Relaxed structures: Pm-3n Nb3Te(110) on Pca21 ZrO2(110)

1 cell of Nb3Te(110) on 1 of ZrO2(110), with [001] along [001]; the film is strained by −1.6% and −3.2% in the plane and +1.8% along its normal. The learned potential PET-MAD placed the film on the substrate, for up to three pairs of terminations. DFT then relaxed up to 6 Å on each side of the interface, with the rest of the substrate held and the rest of the film rigid, and the same atoms of each slab alone.

The interface (24 Nb, 40 O, 8 Te and 20 Zr atoms), relaxed in r2SCAN+rVV10:
92
Lattice="5.0854 0 0 0 7.3101 0 0 0 46.08" pbc="T T F"
O 3.441 0.464 6.92
O 1.215 3.359 6.887
O 3.852 3.262 7.094
Zr 0.037 4.946 7.336
Zr 5.019 1.582 7.368
O 0.856 6.869 7.429
O 3.312 5.369 8.249
Zr 2.553 3.383 8.672
Zr 2.57 7.21 8.684
O 1.28 1.692 8.997
O 3.845 1.618 9.117
O 0.772 4.556 9.109
O 3.262 3.972 10.538
O 1.264 6.861 10.49
O 3.811 6.755 10.653
Zr 0.03 1.262 10.804
Zr 5.068 5.088 10.948
O 0.712 3.098 11.404
O 3.252 1.59 11.855
Zr 2.551 6.93 12.367
Zr 2.551 3.395 12.492
O 1.272 5.247 12.619
O 0.709 0.697 12.714
O 3.814 5.114 12.746
O 3.252 0.184 14.197
O 1.272 3.077 14.164
O 3.814 2.944 14.292
Zr 0.008 4.796 14.418
Zr 0.008 1.261 14.543
O 0.709 6.601 15.055
O 3.252 5.098 15.507
Zr 2.551 3.129 16.019
Zr 2.551 6.904 16.144
O 1.272 1.446 16.271
O 3.814 1.312 16.399
O 0.709 4.205 16.366
O 3.252 3.693 17.849
O 1.272 6.585 17.816
O 3.814 6.452 17.944
Zr 0.008 0.994 18.07
Zr 0.008 4.769 18.195
O 0.709 2.799 18.707
O 3.251 1.301 19.121
Zr 2.542 6.628 19.645
Zr 2.546 3.091 19.787
O 1.259 4.949 19.924
O 0.744 0.428 20.021
O 3.799 4.813 20.08
O 3.329 7.234 21.417
O 1.275 2.759 21.462
O 3.838 2.633 21.567
Zr 5.069 4.474 21.765
Zr 0.015 0.954 21.856
O 0.669 6.299 22.32
O 3.245 4.775 22.99
Zr 2.546 2.697 23.272
Zr 2.49 6.735 23.297
O 1.184 1.137 23.671
O 0.82 3.894 23.666
O 3.79 1.053 23.902
Nb 2.183 4.827 25.143
Nb 5.014 2.782 25.19
Nb 1.107 0.23 26.017
Nb 3.604 0.259 26.008
Nb 2.358 2.969 26.862
Nb 4.878 4.751 26.967
Te 4.883 2.031 27.933
Te 2.336 5.714 27.911
Nb 2.338 1.133 28.859
Nb 4.875 6.607 28.859
Nb 1.061 3.876 29.817
Nb 3.603 3.873 29.815
Nb 4.873 1.141 30.746
Nb 2.329 6.619 30.745
Te 2.331 2.052 31.703
Te 4.871 5.708 31.702
Nb 4.873 2.966 32.66
Nb 2.329 4.795 32.66
Nb 1.058 0.225 33.595
Nb 3.6 0.225 33.592
Nb 2.329 2.964 34.526
Nb 4.872 4.796 34.528
Te 4.872 2.048 35.457
Te 2.33 5.716 35.458
Nb 2.329 1.114 36.455
Nb 4.872 6.651 36.454
Nb 1.058 3.881 37.289
Nb 3.602 3.881 37.29
Nb 4.868 1.217 38.241
Nb 2.329 6.55 38.242
Te 2.325 2.091 39.27
Te 4.87 5.672 39.266

The strained slab of Pm-3n Nb3Te(110) alone (24 Nb and 8 Te atoms), relaxed in r2SCAN+rVV10:
32
Lattice="5.0854 0 0 0 7.3101 0 0 0 28" pbc="T T F"
Nb 4.859 2.748 6.991
Nb 2.316 4.963 6.991
Nb 1.046 0.201 7.88
Nb 3.589 0.2 7.881
Nb 2.317 2.985 8.535
Nb 4.86 4.725 8.534
Te 4.86 2.044 9.714
Te 2.317 5.666 9.713
Nb 2.317 1.136 10.579
Nb 4.86 6.575 10.579
Nb 1.046 3.855 11.562
Nb 3.589 3.855 11.562
Nb 4.861 1.116 12.495
Nb 2.316 6.594 12.494
Te 2.319 2.027 13.452
Te 4.859 5.683 13.451
Nb 4.861 2.941 14.409
Nb 2.317 4.769 14.409
Nb 1.045 0.2 15.344
Nb 3.588 0.2 15.341
Nb 2.317 2.939 16.276
Nb 4.86 4.771 16.277
Te 4.859 2.023 17.206
Te 2.318 5.69 17.207
Nb 2.317 1.089 18.204
Nb 4.86 6.626 18.203
Nb 1.046 3.855 19.038
Nb 3.59 3.856 19.039
Nb 4.856 1.192 19.99
Nb 2.317 6.525 19.991
Te 2.313 2.066 21.019
Te 4.858 5.647 21.015

The interface (24 Nb, 40 O, 8 Te and 20 Zr atoms), relaxed in r2SCAN+rVV10:
92
Lattice="5.0854 0 0 0 7.3101 0 0 0 48" pbc="T T F"
O 2.822 5.507 7.358
Zr 2.353 3.627 8.125
O 3.853 1.583 8.229
O 1.371 1.667 8.247
Zr 2.623 7.285 8.29
O 0.573 4.38 8.389
O 1.244 6.842 9.746
O 3.165 4.057 9.829
Zr 0.017 1.344 9.864
O 3.82 6.774 9.922
Zr 0.008 5.056 10.184
O 0.665 3.089 10.708
O 3.212 1.618 11.073
Zr 2.52 6.98 11.661
Zr 2.534 3.383 11.79
O 1.275 5.254 11.898
O 0.701 0.701 11.968
O 3.812 5.104 12.013
O 1.272 3.077 13.43
O 3.252 0.184 13.462
O 3.814 2.944 13.557
Zr 0.008 4.796 13.684
Zr 0.008 1.261 13.809
O 0.709 6.601 14.321
O 3.252 5.098 14.773
Zr 2.551 3.129 15.285
Zr 2.551 6.904 15.41
O 1.272 1.446 15.537
O 0.709 4.205 15.632
O 3.814 1.312 15.665
O 3.252 3.693 17.115
O 1.272 6.585 17.082
O 3.814 6.452 17.21
Zr 0.008 0.994 17.336
Zr 0.008 4.769 17.461
O 0.709 2.799 17.973
O 3.252 1.297 18.425
Zr 2.551 6.637 18.937
Zr 2.551 3.102 19.062
O 1.272 4.954 19.189
O 0.709 0.403 19.284
O 3.814 4.821 19.317
O 1.272 2.787 20.727
O 3.243 7.192 20.776
O 3.801 2.651 20.855
Zr 5.082 4.49 20.984
Zr 5.068 0.954 21.091
O 0.694 6.292 21.588
O 3.266 4.804 22.158
Zr 2.519 2.841 22.59
O 1.28 1.145 22.801
Zr 2.5 6.607 22.762
O 0.627 3.799 22.918
O 3.792 1.054 23.008
O 1.119 6.199 24.242
Zr 0.043 0.601 24.53
O 3.021 3.444 24.506
O 3.707 6.276 24.577
Zr 4.885 4.478 24.663
O 0.464 2.482 25.407
Nb 2.063 3.632 26.321
Nb 3.549 6.46 26.647
Nb 0.141 1.583 27.379
Nb 2.714 1.51 27.709
Nb 1.376 6.019 28.202
Nb 4.004 4.369 28.269
Te 1.421 3.387 29.341
Te 3.998 6.998 29.402
Nb 1.425 0.59 30.276
Nb 3.973 2.453 30.272
Nb 2.693 5.172 31.228
Nb 0.152 5.17 31.256
Nb 3.967 0.604 32.169
Nb 1.427 2.436 32.17
Te 3.97 3.347 33.126
Te 1.424 7.002 33.126
Nb 1.426 4.261 34.084
Nb 3.967 6.089 34.084
Nb 0.153 1.519 35.016
Nb 2.696 1.52 35.018
Nb 3.968 4.259 35.95
Nb 1.425 6.091 35.952
Te 1.425 3.342 36.881
Te 3.969 7.01 36.882
Nb 1.425 0.636 37.878
Nb 3.967 2.409 37.879
Nb 0.155 5.176 38.714
Nb 2.696 5.175 38.712
Nb 3.968 0.535 39.665
Nb 1.421 2.511 39.665
Te 3.964 3.385 40.694
Te 1.423 6.967 40.689

The interface (24 Nb, 40 O, 8 Te and 20 Zr atoms), relaxed in r2SCAN+rVV10:
92
Lattice="5.0854 0 0 0 7.3101 0 0 0 48" pbc="T T F"
O 2.822 5.507 7.134
Zr 2.353 3.627 7.901
O 3.853 1.583 8.004
O 1.371 1.667 8.022
Zr 2.623 7.285 8.065
O 0.573 4.38 8.165
O 1.244 6.842 9.521
Zr 0.017 1.344 9.639
O 3.165 4.057 9.604
O 3.82 6.774 9.697
Zr 0.008 5.056 9.96
O 0.665 3.089 10.483
O 3.212 1.618 10.848
Zr 2.52 6.98 11.437
Zr 2.534 3.383 11.566
O 0.701 0.701 11.743
O 1.275 5.254 11.673
O 3.812 5.104 11.789
O 3.252 0.184 13.238
O 1.272 3.077 13.205
O 3.814 2.944 13.333
Zr 0.008 4.796 13.459
Zr 0.008 1.261 13.584
O 0.709 6.601 14.096
O 3.252 5.098 14.549
Zr 2.551 3.129 15.061
Zr 2.551 6.904 15.186
O 1.272 1.446 15.312
O 3.814 1.312 15.44
O 0.709 4.205 15.407
O 3.252 3.693 16.89
O 1.272 6.585 16.857
O 3.814 6.452 16.985
Zr 0.008 0.994 17.111
Zr 0.008 4.769 17.236
O 0.709 2.799 17.748
O 3.252 1.297 18.201
Zr 2.551 6.637 18.713
Zr 2.551 3.102 18.838
O 1.272 4.954 18.964
O 0.709 0.403 19.059
O 3.814 4.821 19.092
O 1.287 2.792 20.54
O 3.253 7.191 20.538
O 3.801 2.647 20.624
Zr 5.082 4.497 20.755
Zr 5.077 0.986 20.859
O 0.651 6.3 21.393
O 3.171 4.75 21.822
Zr 2.526 2.899 22.432
Zr 2.562 6.605 22.487
O 1.299 1.123 22.564
O 0.623 3.859 22.703
O 3.791 1.143 22.75
O 3.933 6.162 23.965
O 1.309 6.145 24.107
Zr 0.081 0.481 24.186
O 2.993 3.724 24.543
Zr 0 4.514 24.518
O 0.3 2.472 24.86
Te 2.702 0.857 25.978
Nb 2.695 3.873 26.561
Nb 0.147 1.816 26.794
Nb 1.386 6.402 27.74
Nb 3.926 6.396 27.763
Nb 0.111 3.747 28.434
Nb 2.663 1.958 28.583
Te 2.65 4.593 29.544
Te 0.115 0.981 29.556
Nb 2.655 0.069 30.495
Nb 0.111 5.53 30.48
Nb 1.386 2.787 31.449
Nb 3.927 2.788 31.442
Nb 0.114 0.038 32.367
Nb 2.655 5.516 32.367
Te 2.657 0.949 33.324
Te 0.112 4.605 33.324
Nb 0.114 1.863 34.282
Nb 2.655 3.691 34.282
Nb 1.384 6.432 35.216
Nb 3.926 6.432 35.213
Nb 0.113 3.695 36.149
Nb 2.656 1.851 36.165
Te 0.113 0.944 37.055
Te 2.657 4.617 37.069
Nb 0.113 5.555 38.095
Nb 2.655 0.014 38.157
Nb 1.377 2.773 38.891
Nb 3.93 2.765 38.895
Nb 0.113 0.098 39.795
Nb 2.649 5.365 39.859
Te 0.106 4.573 40.926

The strained slab of Pm-3n Nb3Te(110) alone (24 Nb and 8 Te atoms), relaxed in r2SCAN+rVV10:
32
Lattice="5.0854 0 0 0 7.3101 0 0 0 28.8" pbc="T T F"
Te 2.675 1.018 6.804
Nb 0.132 1.696 7.844
Nb 2.675 3.833 7.885
Nb 1.414 6.483 8.81
Nb 3.935 6.484 8.811
Nb 0.132 3.721 9.529
Nb 2.675 1.958 9.617
Te 0.132 1.023 10.633
Te 2.674 4.655 10.628
Nb 0.132 5.566 11.527
Nb 2.675 0.106 11.554
Nb 1.407 2.836 12.506
Nb 3.943 2.836 12.506
Nb 0.133 0.093 13.442
Nb 2.674 5.571 13.441
Te 2.676 1.004 14.398
Te 0.131 4.66 14.398
Nb 0.133 1.918 15.356
Nb 2.674 3.747 15.356
Nb 1.403 6.487 16.29
Nb 3.945 6.487 16.288
Nb 2.675 1.906 17.239
Nb 0.132 3.751 17.223
Te 0.132 0.999 18.129
Te 2.676 4.673 18.143
Nb 2.674 0.069 19.231
Nb 0.132 5.61 19.169
Nb 1.396 2.828 19.965
Nb 3.949 2.82 19.97
Nb 0.132 0.153 20.87
Nb 2.668 5.42 20.933
Te 0.126 4.628 22
